Relaxed structures from a DFT study of the Mo-terminated A15 Mo3Al(001) / 4 atomic planes of hcp Ru(0001) / Mo-terminated A15 Mo3Al(001) junction

They can include metastable forms and reference structures, such as a clean host or a free molecule. Learned potentials proposed many of the starting structures, and made any amorphous part.

The stack (32 Al, 96 Mo and 60 Ru atoms), relaxed in r2SCAN under constraints:
188
Lattice="9.8449 0 0 -0.125 9.8425 0 0 0 40" pbc="T T F"
Al 0 0 6.5
Al 4.922 0 6.5
Mo 2.448 1.231 6.5
Mo 7.37 1.231 6.5
Mo 2.412 3.69 6.5
Mo 7.335 3.69 6.5
Al -0.062 4.921 6.5
Al 4.86 4.921 6.5
Mo 2.385 6.152 6.5
Mo 7.308 6.152 6.5
Mo 2.35 8.612 6.5
Mo 7.272 8.612 6.5
Mo -0.031 2.461 7.74
Mo 4.891 2.461 7.74
Mo -0.094 7.382 7.74
Mo 4.829 7.382 7.74
Mo 3.693 0.002 8.98
Mo 8.615 0.002 8.98
Al 2.43 2.461 8.98
Al 7.352 2.461 8.98
Mo 1.167 4.919 8.98
Mo 3.63 4.923 8.98
Mo 6.09 4.919 8.98
Mo 8.552 4.923 8.98
Al 2.367 7.382 8.98
Al 7.29 7.382 8.98
Mo 1.105 9.84 8.98
Mo 6.027 9.84 8.98
Mo 4.894 2.475 10.204
Mo 9.809 2.468 10.199
Mo -0.093 7.39 10.185
Mo 4.831 7.365 10.209
Al 9.837 0.018 11.439
Mo 2.451 1.242 11.438
Al -0.054 4.921 11.433
Mo 2.389 6.149 11.435
Mo 2.347 8.626 11.396
Al 4.814 9.833 11.395
Mo 7.375 1.228 11.477
Mo 2.412 3.699 11.461
Mo 7.324 3.69 11.476
Al 4.87 4.914 11.5
Mo 7.302 6.158 11.515
Mo 7.284 8.598 11.493
Mo 9.785 2.467 12.741
Mo 4.856 7.372 12.743
Mo 9.739 7.412 12.656
Mo 4.893 2.433 12.753
Mo 3.705 0.028 13.773
Al 2.39 7.433 13.778
Mo 1.259 0.052 13.86
Al 2.409 2.527 13.886
Mo 8.553 4.939 13.856
Mo 6.042 9.813 13.864
Mo 8.615 0.024 13.973
Al 7.329 2.465 13.957
Mo 3.608 4.912 13.972
Mo 1.116 4.969 13.98
Mo 6.055 4.915 14.077
Al 7.273 7.376 14.14
Mo 0.128 7.613 15.113
Mo 9.74 2.53 15.294
Mo 4.552 7.339 15.334
Mo 4.924 2.343 15.356
Ru 2.637 1.024 15.886
Ru 2.332 6.273 16.029
Ru 7.243 1.14 16.222
Ru 2.263 3.674 16.192
Ru 8.51 5.957 16.179
Ru 7.289 3.732 16.251
Ru 4.914 9.609 16.255
Ru 0.019 0.136 16.389
Ru 7.613 8.505 16.535
Ru 4.545 4.529 16.615
Ru 6.201 6.278 16.797
Ru 2.259 8.673 16.954
Ru 0.035 4.265 17.36
Ru 0.13 7.467 17.616
Ru 1.168 1.97 17.695
Ru 5.875 2.575 18.061
Ru 3.982 0.935 18.209
Ru 8.548 2.127 18.307
Ru 4.254 7.913 18.265
Ru 6.229 9.656 18.44
Ru 2.136 5.701 18.523
Ru 3.425 3.334 18.64
Ru 7.416 4.726 18.633
Ru 7.28 7.296 18.883
Ru 8.932 9.313 18.878
Ru 4.908 5.527 18.992
Ru 9.514 5.871 19.496
Ru 1.677 8.347 19.489
Ru 0.992 3.687 19.634
Ru 2.008 1.186 19.826
Ru 6.944 1.473 20.265
Ru 3.784 9.492 20.334
Ru 5.985 3.8 20.537
Ru 9.47 1.119 20.74
Ru 8.557 3.533 20.677
Ru 5.465 7.653 20.653
Ru 3.054 4.58 20.823
Ru 4.164 2.121 21.11
Ru 7.524 6.138 21.235
Ru -0.086 7.749 21.246
Ru 7.591 8.978 21.201
Ru 2.9 7.114 21.42
Ru 0.724 5.288 21.703
Ru 1.676 2.513 21.928
Ru 1.643 9.609 21.901
Ru 5.122 5.588 22.003
Ru 5.495 0.104 22.165
Ru 7.739 1.299 22.737
Ru 7.271 4.02 22.783
Ru 6.319 7.556 23.238
Ru 9.568 3.633 23.323
Ru 3.513 3.795 23.309
Ru 1.216 7.346 23.404
Ru 0.222 1.288 23.497
Ru 3.286 1.268 23.54
Ru 5.625 2.365 23.474
Ru 8.63 6.218 23.612
Ru 3.673 8.618 23.558
Ru 8.714 8.79 23.597
Ru 3.54 6.189 23.867
Mo 6.021 5.176 24.546
Mo 1.31 5.037 24.593
Mo 6.128 9.825 24.564
Mo 1.335 9.528 24.714
Mo 7.431 2.502 25.697
Al 8.742 0.073 25.83
Mo 2.482 2.438 25.795
Al 8.604 4.918 25.758
Mo 7.396 7.443 25.812
Al 3.843 0.008 25.905
Mo 0.078 2.514 25.896
Mo 4.974 2.469 25.864
Mo 0.01 7.365 25.94
Mo 4.929 7.41 25.87
Al 3.696 4.864 25.963
Mo 2.482 7.382 26.022
Mo 6.278 0.045 27.086
Mo 1.235 4.935 27.098
Mo 6.187 4.943 27.068
Mo 1.218 9.839 27.153
Mo 3.773 1.254 28.344
Mo 8.689 1.257 28.32
Al 6.238 2.49 28.315
Mo 8.668 3.719 28.312
Mo 8.617 6.166 28.315
Al 6.164 7.407 28.335
Mo 8.606 8.641 28.333
Al 1.304 2.481 28.351
Mo 3.741 3.703 28.367
Mo 3.716 6.177 28.369
Al 1.225 7.389 28.409
Mo 3.693 8.633 28.371
Mo 1.328 0.022 29.627
Mo 6.249 0.032 29.601
Mo 1.262 4.93 29.617
Mo 6.182 4.938 29.592
Al 3.787 0.024 30.824
Al 8.709 0.024 30.824
Mo 0.064 2.486 30.824
Mo 2.524 2.482 30.824
Mo 4.987 2.486 30.824
Mo 7.447 2.482 30.824
Al 3.724 4.945 30.824
Al 8.647 4.945 30.824
Mo 0.002 7.408 30.824
Mo 2.462 7.403 30.824
Mo 4.924 7.408 30.824
Mo 7.384 7.403 30.824
Mo 1.326 0.024 32.064
Mo 6.248 0.024 32.064
Mo 1.263 4.945 32.064
Mo 6.186 4.945 32.064
Mo 3.769 1.253 33.304
Mo 8.691 1.253 33.304
Al 1.294 2.484 33.304
Al 6.217 2.484 33.304
Mo 3.742 3.715 33.304
Mo 8.665 3.715 33.304
Mo 3.706 6.175 33.304
Mo 8.629 6.175 33.304
Al 1.232 7.406 33.304
Al 6.154 7.406 33.304
Mo 3.68 8.637 33.304
Mo 8.602 8.637 33.304

The stack (32 Al, 96 Mo and 60 Ru atoms), relaxed in r2SCAN under constraints:
188
Lattice="9.8449 0 0 -0.125 9.8425 0 0 0 40" pbc="T T F"
Al 0 0 6.5
Al 4.922 0 6.5
Mo 2.448 1.231 6.5
Mo 7.37 1.231 6.5
Mo 2.412 3.69 6.5
Mo 7.335 3.69 6.5
Al -0.062 4.921 6.5
Al 4.86 4.921 6.5
Mo 2.385 6.152 6.5
Mo 7.308 6.152 6.5
Mo 2.35 8.612 6.5
Mo 7.272 8.612 6.5
Mo -0.031 2.461 7.74
Mo 4.891 2.461 7.74
Mo -0.094 7.382 7.74
Mo 4.829 7.382 7.74
Mo 3.693 0.002 8.98
Mo 8.615 0.002 8.98
Al 2.43 2.461 8.98
Al 7.352 2.461 8.98
Mo 1.167 4.919 8.98
Mo 3.63 4.923 8.98
Mo 6.09 4.919 8.98
Mo 8.552 4.923 8.98
Al 2.367 7.382 8.98
Al 7.29 7.382 8.98
Mo 1.105 9.84 8.98
Mo 6.027 9.84 8.98
Mo -0.03 2.464 10.192
Mo 4.894 2.465 10.2
Mo 4.829 7.381 10.19
Mo 9.749 7.363 10.183
Mo 2.456 1.22 11.42
Mo 2.404 3.688 11.444
Mo 2.373 6.132 11.427
Mo 2.352 8.609 11.429
Al 9.711 9.833 11.408
Al 4.938 0.008 11.465
Mo 7.378 1.242 11.492
Mo 7.329 3.694 11.503
Al 4.861 4.924 11.473
Al 9.765 4.911 11.489
Mo 7.306 6.155 11.497
Mo 7.265 8.61 11.49
Mo -0.027 2.439 12.691
Mo 4.932 2.488 12.689
Mo 4.843 7.379 12.661
Mo 9.716 7.373 12.686
Al 2.489 2.421 13.844
Al 2.342 7.28 13.815
Mo 1.151 9.808 13.79
Mo 3.608 9.826 13.928
Mo 8.514 9.84 13.896
Mo 6.177 0.034 14.012
Mo 1.129 4.859 13.982
Mo 3.604 4.911 13.965
Mo 6.068 4.953 14.026
Al 7.292 7.36 14.046
Al 7.4 2.511 14.082
Mo 8.553 4.929 14.066
Mo 4.747 7.57 15.095
Mo 0.163 2.135 15.158
Mo 4.884 2.417 15.153
Mo -0.036 7.564 15.181
Ru 2.204 8.477 15.919
Ru 2.258 3.558 16.139
Ru 7.405 8.7 16.191
Ru 2.537 1.086 16.258
Ru 0.033 0.031 16.449
Ru 7.472 1.435 16.463
Ru 4.316 5.02 16.501
Ru 9.275 3.786 16.595
Ru 6.669 3.975 16.644
Ru 1.696 5.954 16.596
Ru 5.07 0.061 16.684
Ru 8.665 6.114 16.716
Ru 6.26 6.496 16.79
Ru 3.901 7.556 17.403
Ru 4.458 2.574 17.478
Ru 0.867 2.261 18.152
Ru 1.647 9.503 18.363
Ru 9.518 7.749 18.464
Ru 8.599 0.326 18.586
Ru 2.874 4.286 18.609
Ru 8.048 2.911 18.669
Ru 0.294 5.006 18.668
Ru 6.323 8.298 18.658
Ru 6.116 1.058 18.878
Ru 7.339 5.51 18.89
Ru 2.029 6.966 18.964
Ru 4.807 6.113 19.176
Ru 5.584 3.76 19.3
Ru 4.012 9.192 19.289
Ru 3.153 1.649 19.389
Ru 0.946 0.851 20.42
Ru -0.037 3.151 20.519
Ru 8.236 8.582 20.508
Ru 9.012 6.229 20.633
Ru 1.948 5.376 20.842
Ru 7.831 1.442 20.931
Ru 6.481 6.831 20.918
Ru 3.681 7.337 21.142
Ru 5.773 9.431 21.138
Ru 5.347 2.174 21.223
Ru 7.496 4.044 21.15
Ru 1.101 8.054 21.198
Ru 4.303 4.594 21.346
Ru 2.327 2.84 21.447
Ru 3.234 0.238 21.655
Ru 9.364 9.765 22.331
Ru 0.077 4.786 22.405
Ru 7.56 5.844 23.017
Ru 8.877 2.437 23.124
Ru 5.155 6.229 23.094
Ru 2.275 6.383 23.211
Ru 7.155 8.366 23.161
Ru 4.549 8.558 23.213
Ru 6.473 1.063 23.346
Ru 9.505 7.319 23.308
Ru 4.068 2.468 23.359
Ru 1.563 1.41 23.55
Ru 6.416 3.64 23.618
Ru 1.72 8.781 23.669
Ru 1.771 3.862 23.892
Mo 4.011 4.777 24.627
Mo 9.06 0.082 24.656
Mo 3.938 0.364 24.651
Mo 9.072 4.771 24.713
Mo 5.267 7.412 25.743
Al 6.42 9.83 25.726
Mo 7.769 2.464 25.797
Al 6.528 4.982 25.762
Mo 0.371 7.43 25.844
Mo 7.752 7.388 25.781
Mo 2.846 7.482 25.826
Mo 0.367 2.514 25.88
Mo 5.306 2.501 25.912
Al 1.612 0.077 25.964
Mo 2.824 2.533 26.019
Al 1.633 5.061 25.993
Mo 9.013 0.01 27.119
Mo 4.127 0.06 27.117
Mo 4.104 4.967 27.122
Mo 8.977 4.962 27.147
Mo 6.567 1.256 28.315
Al 9.007 2.49 28.343
Mo 6.555 3.731 28.318
Mo 6.514 6.186 28.311
Al 4.055 7.429 28.319
Al 8.959 7.417 28.335
Mo 6.491 8.647 28.305
Mo 1.644 1.278 28.388
Al 4.109 2.508 28.4
Mo 1.623 3.732 28.379
Mo 1.602 6.209 28.381
Mo 1.571 8.653 28.364
Mo 4.13 0.034 29.616
Mo 9.052 0.033 29.608
Mo 4.072 4.978 29.625
Mo 8.991 4.96 29.618
Al 1.67 0.038 30.828
Al 6.593 0.038 30.828
Mo 0.408 2.496 30.828
Mo 2.87 2.501 30.828
Mo 5.33 2.496 30.828
Mo 7.793 2.501 30.828
Al 1.608 4.959 30.828
Al 6.53 4.959 30.828
Mo 0.345 7.417 30.828
Mo 2.808 7.422 30.828
Mo 5.267 7.417 30.828
Mo 7.73 7.422 30.828
Mo 4.131 0.038 32.068
Mo 9.054 0.038 32.068
Mo 4.069 4.959 32.068
Mo 8.991 4.959 32.068
Mo 1.652 1.267 33.308
Mo 6.575 1.267 33.308
Al 4.1 2.498 33.308
Al 9.023 2.498 33.308
Mo 1.625 3.729 33.308
Mo 6.548 3.729 33.308
Mo 1.59 6.189 33.308
Mo 6.512 6.189 33.308
Al 4.038 7.42 33.308
Al 8.96 7.42 33.308
Mo 1.563 8.651 33.308
Mo 6.485 8.651 33.308

The stack (32 Al, 96 Mo and 60 Ru atoms), relaxed in r2SCAN under constraints:
188
Lattice="9.8449 0 0 -0.125 9.8425 0 0 0 40" pbc="T T F"
Al 0 0 6.5
Al 4.922 0 6.5
Mo 2.448 1.231 6.5
Mo 7.37 1.231 6.5
Mo 2.412 3.69 6.5
Mo 7.335 3.69 6.5
Al -0.062 4.921 6.5
Al 4.86 4.921 6.5
Mo 2.385 6.152 6.5
Mo 7.308 6.152 6.5
Mo 2.35 8.612 6.5
Mo 7.272 8.612 6.5
Mo -0.031 2.461 7.74
Mo 4.891 2.461 7.74
Mo -0.094 7.382 7.74
Mo 4.829 7.382 7.74
Mo 3.693 0.002 8.98
Mo 8.615 0.002 8.98
Al 2.43 2.461 8.98
Al 7.352 2.461 8.98
Mo 1.167 4.919 8.98
Mo 3.63 4.923 8.98
Mo 6.09 4.919 8.98
Mo 8.552 4.923 8.98
Al 2.367 7.382 8.98
Al 7.29 7.382 8.98
Mo 1.105 9.84 8.98
Mo 6.027 9.84 8.98
Mo -0.03 2.462 10.202
Mo 4.892 2.454 10.193
Mo -0.094 7.367 10.184
Mo 4.83 7.385 10.19
Mo 2.451 1.222 11.435
Al 4.854 4.925 11.441
Mo 2.378 6.134 11.43
Mo 2.351 8.608 11.436
Al 9.715 9.836 11.42
Al 4.932 0.004 11.472
Mo 7.375 1.235 11.476
Mo 2.399 3.685 11.458
Mo 7.332 3.693 11.496
Al 9.771 4.909 11.49
Mo 7.311 6.152 11.491
Mo 7.269 8.608 11.489
Mo 4.908 2.489 12.67
Mo 9.794 2.451 12.729
Mo 4.85 7.377 12.658
Mo 9.729 7.364 12.685
Al 2.354 7.284 13.834
Mo 1.146 9.81 13.83
Al 2.435 2.4 13.875
Mo 3.609 4.908 13.949
Mo 6.054 4.941 13.932
Mo 8.503 9.824 13.884
Mo 6.174 0.01 14.008
Al 7.368 2.456 14.033
Mo 1.148 4.851 14.012
Mo 3.599 9.818 13.954
Mo 8.536 4.894 14.05
Al 7.299 7.338 14.061
Mo 4.87 2.432 15.118
Mo 4.748 7.53 15.097
Mo 0.023 2.136 15.24
Mo -0.016 7.566 15.157
Ru 2.223 8.461 15.979
Ru 2.443 3.533 16.146
Ru 7.077 4.061 16.2
Ru 7.422 8.77 16.173
Ru 2.602 1.094 16.328
Ru -0.013 9.83 16.431
Ru -0.049 4.108 16.507
Ru 4.494 4.968 16.479
Ru 7.219 1.513 16.586
Ru 1.832 5.95 16.615
Ru 5.073 0.054 16.698
Ru 8.742 6.236 16.783
Ru 6.345 6.516 16.78
Ru 4.026 7.589 17.43
Ru 4.705 2.549 17.484
Ru 0.956 2.316 18.112
Ru 1.672 9.579 18.416
Ru 8.659 0.413 18.538
Ru 9.576 7.844 18.548
Ru 8.231 3.085 18.586
Ru 3.03 4.344 18.61
Ru 0.41 5.108 18.746
Ru 6.392 8.348 18.667
Ru 7.436 5.579 18.894
Ru 6.183 1.075 18.966
Ru 2.131 7.057 18.963
Ru 4.943 6.129 19.141
Ru 3.224 1.72 19.316
Ru 5.72 3.782 19.29
Ru 4.074 9.265 19.295
Ru 1.051 0.927 20.492
Ru 0.076 3.225 20.514
Ru 8.274 8.708 20.518
Ru 9.05 6.361 20.666
Ru 7.936 1.572 20.842
Ru 2.018 5.431 20.846
Ru 6.557 6.91 20.914
Ru 7.602 4.142 21.142
Ru 3.738 7.382 21.062
Ru 1.119 8.145 21.199
Ru 5.763 9.404 21.222
Ru 5.46 2.234 21.271
Ru 4.418 4.646 21.26
Ru 2.477 2.91 21.391
Ru 3.318 0.331 21.696
Ru 9.414 0.099 22.324
Ru 0.121 4.901 22.378
Ru 7.648 5.975 23.028
Ru 5.251 6.253 23.025
Ru 9.046 2.594 23.11
Ru 6.9 1.135 23.222
Ru 2.314 6.54 23.194
Ru 9.498 7.523 23.329
Ru 4.196 8.38 23.301
Ru 4.161 2.661 23.377
Ru 1.672 1.554 23.48
Ru 6.571 3.72 23.635
Ru 6.914 8.43 23.611
Ru 1.705 8.957 23.662
Ru 1.925 4.029 23.829
Mo 4.253 0.511 24.568
Mo 9.249 0.216 24.691
Mo 4.164 4.924 24.651
Mo 9.246 4.961 24.711
Al 6.695 5.153 25.746
Al 6.751 0.192 25.776
Mo 7.945 2.638 25.8
Mo 3 7.639 25.797
Mo 5.457 7.597 25.759
Al 1.839 0.248 25.933
Mo 0.55 2.672 25.854
Mo 5.491 2.666 25.925
Mo 7.94 7.55 25.877
Mo 0.54 7.582 25.86
Mo 3.003 2.68 25.978
Al 1.795 5.206 25.974
Mo 4.325 0.197 27.079
Mo 9.211 0.159 27.138
Mo 4.264 5.127 27.123
Mo 9.143 5.113 27.15
Mo 6.744 1.414 28.332
Al 9.187 2.644 28.336
Mo 6.725 3.882 28.318
Mo 6.683 6.338 28.317
Al 4.223 7.581 28.318
Mo 6.662 8.798 28.312
Mo 1.823 1.426 28.372
Al 4.279 2.654 28.388
Mo 1.798 3.882 28.371
Mo 1.771 6.356 28.378
Al 9.14 7.566 28.367
Mo 1.751 8.806 28.35
Mo 4.304 0.186 29.606
Mo 9.228 0.194 29.615
Mo 4.243 5.124 29.624
Mo 9.164 5.106 29.618
Al 1.845 0.187 30.828
Al 6.767 0.187 30.828
Mo 0.582 2.646 30.828
Mo 5.505 2.646 30.828
Mo 3.045 2.65 30.828
Mo 7.967 2.65 30.828
Al 1.782 5.109 30.828
Al 6.705 5.109 30.828
Mo 0.52 7.567 30.828
Mo 2.982 7.572 30.828
Mo 5.442 7.567 30.828
Mo 7.905 7.572 30.828
Mo 4.306 0.187 32.068
Mo 9.228 0.187 32.068
Mo 4.243 5.109 32.068
Mo 9.166 5.109 32.068
Mo 1.827 1.417 33.308
Mo 6.749 1.417 33.308
Al 4.275 2.648 33.308
Al 9.197 2.648 33.308
Mo 1.8 3.879 33.308
Mo 6.722 3.879 33.308
Mo 1.764 6.338 33.308
Mo 6.687 6.338 33.308
Al 4.212 7.569 33.308
Al 9.135 7.569 33.308
Mo 1.737 8.8 33.308
Mo 6.66 8.8 33.308

One of the parted halves (16 Al, 48 Mo and 60 Ru atoms), relaxed in r2SCAN with the first 28 atoms held:
124
Lattice="9.8449 0 0 -0.125 9.8425 0 0 0 40" pbc="T T F"
Al 0 0 6.5
Al 4.922 0 6.5
Mo 2.448 1.231 6.5
Mo 7.37 1.231 6.5
Mo 2.412 3.69 6.5
Mo 7.335 3.69 6.5
Al -0.062 4.921 6.5
Al 4.86 4.921 6.5
Mo 2.385 6.152 6.5
Mo 7.308 6.152 6.5
Mo 2.35 8.612 6.5
Mo 7.272 8.612 6.5
Mo -0.031 2.461 7.74
Mo 4.891 2.461 7.74
Mo -0.094 7.382 7.74
Mo 4.829 7.382 7.74
Mo 3.693 0.002 8.98
Mo 8.615 0.002 8.98
Al 2.43 2.461 8.98
Al 7.352 2.461 8.98
Mo 1.167 4.919 8.98
Mo 3.63 4.923 8.98
Mo 6.09 4.919 8.98
Mo 8.552 4.923 8.98
Al 2.367 7.382 8.98
Al 7.29 7.382 8.98
Mo 1.105 9.84 8.98
Mo 6.027 9.84 8.98
Mo 4.892 2.453 10.193
Mo 9.811 2.453 10.189
Mo -0.091 7.387 10.186
Mo 4.829 7.372 10.211
Mo 7.375 1.212 11.447
Al 9.777 4.915 11.43
Mo 2.395 6.155 11.439
Mo 2.356 8.62 11.429
Al 4.809 9.827 11.439
Al 0.005 0.009 11.457
Mo 2.457 1.236 11.463
Mo 2.408 3.692 11.471
Mo 7.324 3.682 11.454
Al 4.867 4.909 11.474
Mo 7.301 6.15 11.504
Mo 7.274 8.589 11.485
Mo 9.747 7.401 12.639
Mo 4.902 2.433 12.715
Mo 9.787 2.461 12.695
Mo 4.855 7.359 12.731
Al 2.414 7.427 13.848
Mo 1.261 0.046 13.945
Mo 3.718 0.013 13.883
Al 7.33 2.428 13.891
Al 2.42 2.496 13.937
Mo 3.594 4.909 13.942
Mo 8.541 4.928 13.91
Mo 1.109 4.963 13.906
Mo 6.058 9.769 13.912
Mo 6.04 4.879 14.034
Mo 8.49 9.831 13.95
Al 7.281 7.33 14.126
Mo 0.091 7.432 15.065
Mo 9.635 2.552 15.166
Mo 5.056 2.2 15.25
Mo 4.682 7.373 15.344
Ru 2.894 1.353 16.129
Ru 1.814 3.787 16.148
Ru 2.505 6.195 16.14
Ru 7.153 3.673 16.193
Ru 8.447 5.902 16.335
Ru 2.391 8.739 16.341
Ru 9.682 9.839 16.293
Ru 7.279 1.139 16.371
Ru 5.008 9.575 16.433
Ru 4.345 4.153 16.489
Ru 7.538 8.404 16.566
Ru 6.042 6.004 16.703
Ru 9.385 3.883 17.432
Ru 0.333 7.544 17.445
Ru 0.827 1.834 17.526
Ru 4.113 7.538 18.16
Ru 5.735 2.448 18.294
Ru 3.815 0.331 18.469
Ru 3.097 3.052 18.45
Ru 2.056 5.535 18.523
Ru 6.359 9.742 18.587
Ru 8.344 1.82 18.834
Ru 7.316 4.484 18.832
Ru 4.791 5.039 18.823
Ru 6.967 7.088 18.809
Ru 8.834 9.017 18.973
Ru 9.385 5.91 19.076
Ru 1.855 8.522 19.055
Ru 1.721 1.112 19.602
Ru 0.762 3.52 19.584
Ru 4.073 1.94 20.562
Ru 2.66 6.998 20.746
Ru 6.611 1.349 20.826
Ru 5.852 3.926 20.841
Ru 5.233 6.715 20.799
Ru 4.472 9.239 20.812
Ru 3.084 4.394 20.86
Ru 7.131 8.573 20.917
Ru 8.476 3.284 21.03
Ru 7.777 5.898 21.019
Ru 9.326 0.667 21.091
Ru 9.744 7.766 21.13
Ru 0.639 5.304 21.292
Ru 1.845 9.427 21.552
Ru 1.614 2.288 21.734
Ru 4.766 5.161 22.789
Ru 4.021 7.795 22.83
Ru 3.635 0.682 22.936
Ru 5.389 2.488 22.853
Ru 5.927 9.715 22.868
Ru 8.022 1.762 22.994
Ru 7.28 4.381 23.008
Ru 6.562 7.059 22.953
Ru 2.198 5.845 23.106
Ru 8.491 8.954 23.056
Ru 0.009 3.706 23.209
Ru 9.157 6.265 23.173
Ru 3.032 3.421 23.325
Ru 0.587 0.865 23.429
Ru 1.047 8.083 23.444

One of the parted halves (16 Al and 48 Mo atoms), relaxed in r2SCAN with the first 28 atoms held:
64
Lattice="9.8449 0 0 -0.125 9.8425 0 0 0 40" pbc="T T F"
Al 3.787 0.024 30.824
Al 8.709 0.024 30.824
Mo 0.064 2.486 30.824
Mo 2.524 2.482 30.824
Mo 4.987 2.486 30.824
Mo 7.447 2.482 30.824
Al 3.724 4.945 30.824
Al 8.647 4.945 30.824
Mo 0.002 7.408 30.824
Mo 2.462 7.403 30.824
Mo 4.924 7.408 30.824
Mo 7.384 7.403 30.824
Mo 1.326 0.024 32.064
Mo 6.248 0.024 32.064
Mo 1.263 4.945 32.064
Mo 6.186 4.945 32.064
Mo 3.769 1.253 33.304
Mo 8.691 1.253 33.304
Al 1.294 2.484 33.304
Al 6.217 2.484 33.304
Mo 3.742 3.715 33.304
Mo 8.665 3.715 33.304
Mo 3.706 6.175 33.304
Mo 8.629 6.175 33.304
Al 1.232 7.406 33.304
Al 6.154 7.406 33.304
Mo 3.68 8.637 33.304
Mo 8.602 8.637 33.304
Mo 1.322 0.019 24.797
Mo 6.247 0.019 24.798
Mo 6.188 4.931 24.798
Mo 1.268 4.969 24.797
Al 3.785 0.023 25.75
Al 8.65 4.944 25.75
Al 8.708 0.024 25.753
Al 3.727 4.945 25.754
Mo 0.069 2.49 25.939
Mo 2.521 2.477 25.94
Mo 4.992 2.492 25.938
Mo 7.444 2.479 25.94
Mo 0.006 7.413 25.936
Mo 2.457 7.397 25.937
Mo 4.93 7.415 25.938
Mo 7.381 7.398 25.939
Mo 1.326 0.024 27.109
Mo 6.247 0.022 27.11
Mo 1.263 4.946 27.109
Mo 6.187 4.944 27.11
Mo 3.769 1.248 28.327
Mo 8.692 1.247 28.327
Mo 3.742 3.721 28.327
Mo 8.665 3.721 28.327
Mo 3.706 6.169 28.326
Mo 8.63 6.169 28.326
Mo 3.679 8.642 28.327
Mo 8.602 8.643 28.326
Al 1.295 2.484 28.372
Al 6.217 2.484 28.373
Al 1.232 7.406 28.372
Al 6.155 7.405 28.372
Mo 1.325 0.024 29.634
Mo 6.248 0.024 29.635
Mo 1.264 4.944 29.635
Mo 6.186 4.945 29.634
